Relaxed surfaces of LaRu2ZnP (P4/nmm)

Miller indices refer to the conventional cell with roughly a = 4.1 Å, c = 10.2 Å. A slab's termination, or an adsorbate's site, needn't be the most stable one. Unless it was free, the lattice is the bulk crystal's, which may come from another functional.

A (001) slab (2 La, 2 P, 4 Ru and 2 Zn atoms), relaxed in RPBE with the first 4 atoms held:
10
Lattice="4.1207 0 0 0 4.1207 0 0 0 24.494" pbc="T T F"
Ru 3.091 1.03 11.382
Ru 1.03 3.091 11.382
P 3.091 3.091 12.569
La 1.03 1.03 14.077
Ru 1.03 1.03 7.977
La 3.091 3.091 8.547
P 1.03 1.03 10.2
Ru 3.091 3.091 15.078
Zn 3.091 1.03 16.635
Zn 1.03 3.091 16.635

A (001) slab (2 La, 2 P, 4 Ru and 2 Zn atoms), relaxed in RPBE with the first 6 atoms held:
10
Lattice="4.1207 0 0 0 4.1207 0 0 0 24.494" pbc="T T F"
Ru 1.03 1.03 6.727
La 3.091 3.091 7.297
P 1.03 1.03 8.95
Ru 3.091 1.03 10.132
Ru 1.03 3.091 10.132
P 3.091 3.091 11.319
La 1.03 1.03 12.652
Ru 3.091 3.091 13.781
Zn 3.091 1.03 15.286
Zn 1.03 3.091 15.286

A (001) slab with N added as an adsorbate (4 La, 1 N, 4 P, 8 Ru and 4 Zn atoms), relaxed in RPBE with the first 14 atoms held:
21
Lattice="4.1207 4.1207 0 -4.1207 4.1207 0 0 0 24.494" pbc="T T F"
Zn -1.03 1.03 6.609
Zn -3.091 3.091 6.609
Zn 1.03 3.091 6.609
Zn -1.03 5.151 6.609
Ru -1.03 3.091 8.166
Ru 3.091 3.091 8.166
La 1.03 1.03 9.167
La 1.03 5.151 9.167
P -1.03 3.091 10.675
P 3.091 3.091 10.675
Ru -1.03 1.03 11.862
Ru -3.091 3.091 11.862
Ru 1.03 3.091 11.862
Ru -1.03 5.151 11.862
P 1.007 1.03 13.086
P 1.054 5.151 13.086
La -1.029 3.148 14.453
La -1.029 7.154 14.453
Ru 0.79 1.03 15.424
Ru 1.272 5.151 15.424
N -1.029 1.03 15.908

A (001) slab with N added as an adsorbate (4 La, 1 N, 4 P, 8 Ru and 4 Zn atoms), relaxed in RPBE with the first 14 atoms held:
21
Lattice="4.1207 4.1207 0 -4.1207 4.1207 0 0 0 24.494" pbc="T T F"
Zn -1.03 1.03 6.609
Zn -3.091 3.091 6.609
Zn 1.03 3.091 6.609
Zn -1.03 5.151 6.609
Ru -1.03 3.091 8.166
Ru 3.091 3.091 8.166
La 1.03 1.03 9.167
La 1.03 5.151 9.167
P -1.03 3.091 10.675
P 3.091 3.091 10.675
Ru -1.03 1.03 11.862
Ru -3.091 3.091 11.862
Ru 1.03 3.091 11.862
Ru -1.03 5.151 11.862
P 1.014 1.03 12.928
P 1.053 5.151 13.011
La -1.071 3.371 14.896
La -1.068 6.917 14.913
Ru 0.377 1.021 15.113
Ru 1.592 5.15 15.151
N -2.197 5.147 16.083

A (112) slab with N added as an adsorbate (6 La, 1 N, 6 P, 12 Ru and 6 Zn atoms), relaxed in RPBE with the first 18 atoms held:
31
Lattice="5.8275 0 0 0 12.0818 0 0 0 22.1524" pbc="T T F"
Ru 0 7.047 6.811
P 0 0.373 6.906
Zn 1.367 4.756 7.109
Zn 4.461 4.756 7.109
La 2.914 7.704 7.16
La 2.914 1.69 7.437
Ru 1.5 10.778 7.463
Ru 4.328 10.778 7.463
Ru 0 2.541 7.598
P 0 9.021 7.969
Ru 2.914 5.363 9.165
P 2.914 11.141 9.267
La 0 6.274 9.662
Zn 1.338 3.23 9.826
Zn 4.489 3.23 9.826
Ru 1.474 9.271 9.826
Ru 4.353 9.271 9.826
La 0 0.186 9.99
P 2.914 7.427 10.335
Ru 2.914 1.121 10.464
P 0 9.637 11.644
Ru 0 4.023 12.011
La 2.914 4.809 12.208
Ru 1.512 7.89 12.296
Ru 4.316 7.89 12.296
Zn 1.345 1.773 12.493
Zn 4.483 1.773 12.493
La 2.914 10.901 12.629
P 0 6.159 12.781
Ru 0 11.574 12.837
N 2.914 8.381 13.445

A (112) slab (6 La, 6 P, 12 Ru and 6 Zn atoms), relaxed in RPBE with the first 18 atoms held:
30
Lattice="5.8275 0 0 0 12.0818 0 0 0 22.1524" pbc="T T F"
Ru 0 7.047 6.811
P 0 0.373 6.906
Zn 1.367 4.756 7.109
Zn 4.461 4.756 7.109
La 2.914 7.704 7.16
La 2.914 1.69 7.437
Ru 1.5 10.778 7.463
Ru 4.328 10.778 7.463
Ru 0 2.541 7.598
P 0 9.021 7.969
Ru 2.914 5.363 9.165
P 2.914 11.141 9.267
La 0 6.274 9.662
Zn 1.338 3.23 9.826
Zn 4.489 3.23 9.826
Ru 1.474 9.271 9.826
Ru 4.353 9.271 9.826
La 0 0.186 9.99
P 2.914 7.401 10.384
Ru 2.914 1.096 10.491
P 0 9.518 11.683
Ru 0 3.92 12.056
La 2.914 4.775 12.216
Ru 1.505 7.765 12.192
Ru 4.323 7.765 12.192
Zn 1.367 1.706 12.544
Zn 4.46 1.706 12.544
La 2.914 10.838 12.489
P 0 6.088 12.741
Ru 0 11.495 12.838
